Relaxed structures: Pm-3m TmAu(110) on Im-3m W(110)

4 cells of TmAu(110) on 9 of W(110), with [1-1-2] along [1-15]; the film is strained by −4.5% and −4.5% in the plane and +4.7% along its normal. The learned potential PET-MAD placed the film on the substrate, for up to three pairs of terminations. DFT then relaxed up to 6 Å on each side of the interface, with the rest of the substrate held and the rest of the film rigid, and the same atoms of each slab alone.

The interface (20 Au, 20 Tm and 54 W atoms), relaxed in r2SCAN+rVV10:
94
Lattice="-2.7356 -7.7376 0 8.2069 0 0 0 0 38.4" pbc="T T F"
W -1.823 -6.445 6.87
W 0.913 -6.445 6.87
W 3.648 -6.445 6.87
W 0.001 -3.866 6.87
W 2.737 -3.866 6.87
W 5.472 -3.866 6.87
W 1.825 -1.287 6.87
W 4.56 -1.287 6.87
W 7.296 -1.287 6.87
W -2.734 -7.736 9.022
W 0.001 -7.736 9.022
W 2.737 -7.736 9.022
W -0.911 -5.157 9.022
W 1.825 -5.157 9.022
W 4.561 -5.157 9.022
W 0.913 -2.578 9.022
W 3.649 -2.578 9.022
W 6.384 -2.578 9.022
W -1.824 -6.448 11.249
W 0.912 -6.448 11.249
W 3.647 -6.448 11.249
W 0 -3.869 11.249
W 2.736 -3.869 11.249
W 5.471 -3.869 11.249
W 1.824 -1.29 11.249
W 4.559 -1.29 11.249
W 7.295 -1.29 11.249
W -0.913 -5.162 13.487
W 1.821 -5.166 13.486
W 4.558 -5.161 13.484
W 0.912 -2.585 13.482
W 3.647 -2.589 13.483
W 6.38 -2.587 13.485
W 2.735 -0.003 13.486
W 5.467 0 13.483
W 8.202 -0.001 13.482
W 0.891 -6.461 15.734
W -1.828 -6.45 15.727
W 3.637 -6.449 15.72
W 0.002 -3.883 15.732
W 2.729 -3.889 15.716
W 5.486 -3.875 15.725
W 1.808 -1.304 15.705
W 4.556 -1.301 15.714
W 7.303 -1.291 15.709
W 3.691 -2.584 17.85
W 2.706 -7.717 17.886
W 4.556 -5.196 17.936
W 0.952 -2.613 17.948
W 6.437 -2.55 17.924
W 2.675 -0.064 17.924
W 8.151 -0.035 17.927
W -0.929 -5.185 17.969
W 1.802 -5.142 17.979
Au 5.434 -3.622 20.172
Au 0.807 -6.886 20.263
Au 0.35 -1.379 20.388
Au 3.183 -5.368 20.479
Tm -2.143 -6.379 20.588
Tm 0.178 -4.145 20.62
Tm 2.97 -2.237 20.627
Tm 5.898 -0.685 20.694
Tm 1.796 -6.193 23.03
Tm 4.601 -4.222 22.962
Tm 1.835 -0.391 23.124
Tm 7.331 -2.3 23.181
Au 4.548 -7.107 23.366
Au -0.918 -5.221 23.425
Au 1.858 -3.309 23.388
Au 4.574 -1.355 23.449
Au 0.457 -7.156 25.801
Tm 5.928 -6.189 25.801
Au 3.192 -5.222 25.801
Tm 0.457 -4.254 25.801
Au 5.928 -3.287 25.801
Tm 3.192 -2.32 25.801
Au 0.457 -1.353 25.801
Tm 5.928 -0.386 25.801
Tm 1.825 -6.189 28.401
Tm 4.56 -4.254 28.401
Tm 7.296 -2.32 28.401
Tm 1.825 -0.386 28.401
Au 4.56 -7.156 28.808
Au -0.911 -5.221 28.808
Au 1.824 -3.287 28.808
Au 4.56 -1.353 28.808
Au 0.453 -7.155 30.887
Au 3.189 -5.221 30.887
Au 5.924 -3.286 30.887
Au 0.453 -1.352 30.887
Tm 5.923 -6.189 31.36
Tm 0.452 -4.254 31.36
Tm 3.188 -2.32 31.36
Tm 5.923 -0.385 31.36

The strained slab of Pm-3m TmAu(110) alone (20 Au and 20 Tm atoms), relaxed in r2SCAN+rVV10:
40
Lattice="-2.7356 -7.7376 0 8.2069 0 0 0 0 25.6" pbc="T T F"
Tm 5.899 -6.255 7.39
Tm 0.428 -4.321 7.39
Tm 3.163 -2.387 7.389
Tm 5.899 -0.452 7.389
Au 0.428 -7.223 7.838
Au 3.164 -5.288 7.839
Au 5.899 -3.354 7.838
Au 0.428 -1.419 7.839
Au 4.532 -7.222 9.896
Au -0.94 -5.288 9.894
Au 1.796 -3.354 9.897
Au 4.531 -1.419 9.892
Tm 1.796 -6.256 10.255
Tm 4.532 -4.321 10.255
Tm 7.267 -2.387 10.254
Tm 1.796 -0.452 10.255
Au 0.429 -7.222 12.787
Tm 5.9 -6.255 12.787
Au 3.165 -5.288 12.787
Tm 0.429 -4.321 12.787
Au 5.9 -3.354 12.787
Tm 3.165 -2.386 12.787
Au 0.429 -1.419 12.787
Tm 5.9 -0.452 12.787
Tm 1.797 -6.255 15.387
Tm 4.533 -4.321 15.387
Tm 7.268 -2.386 15.387
Tm 1.797 -0.452 15.387
Au 4.532 -7.222 15.794
Au -0.939 -5.288 15.794
Au 1.797 -3.353 15.794
Au 4.532 -1.419 15.794
Au 0.426 -7.221 17.874
Au 3.161 -5.287 17.874
Au 5.897 -3.353 17.874
Au 0.426 -1.418 17.874
Tm 5.896 -6.255 18.347
Tm 0.425 -4.321 18.347
Tm 3.16 -2.386 18.347
Tm 5.896 -0.452 18.347
